Relaxed crystal structures

HgMoSe2 (R3m), relaxed in r2SCAN+rVV10:
{"group": "R3m", "cell": {"a": 3.303, "c": 28.442}, "sites": [["Mo", "3a", 0, 0, 0], ["Se", "3a", 0, 0, 0.2749], ["Se", "3a", 0, 0, 0.3916], ["Hg", "3a", 0, 0, 0.8325]]}

HgMoSe2 (P-6m2), relaxed in r2SCAN+rVV10:
{"group": "P-6m2", "cell": {"a": 3.294, "c": 10.045}, "sites": [["Mo", "1a", 0, 0, 0], ["Se", "2h", "1/3", "2/3", 0.1654], ["Hg", "1d", "1/3", "2/3", 0.5]]}

CuAuSe2 (C2/m), relaxed in r2SCAN+rVV10:
{"group": "C2/m", "cell": {"a": 6.91, "b": 3.744, "c": 6.806, "beta": 116.78}, "sites": [["Cu", "2a", 0, 0, 0], ["Au", "2d", 0, 0.5, 0.5], ["Se", "4i", 0.1781, 0, 0.7754]]}

LiAuSe2 (C2/m), relaxed in r2SCAN+rVV10:
{"group": "C2/m", "cell": {"a": 7.923, "b": 3.73, "c": 7.713, "beta": 130.52}, "sites": [["Li", "2a", 0, 0, 0], ["Au", "2d", 0, 0.5, 0.5], ["Se", "4i", 0.1494, 0, 0.7794]]}

CuAsSe2 (P3m1), relaxed in r2SCAN+rVV10:
{"group": "P3m1", "cell": {"a": 3.87, "c": 6.407}, "sites": [["As", "1a", 0, 0, 0], ["Se", "1b", "1/3", "2/3", 0.2753], ["Cu", "1c", "2/3", "1/3", 0.4196], ["Se", "1c", "2/3", "1/3", 0.7861]]}
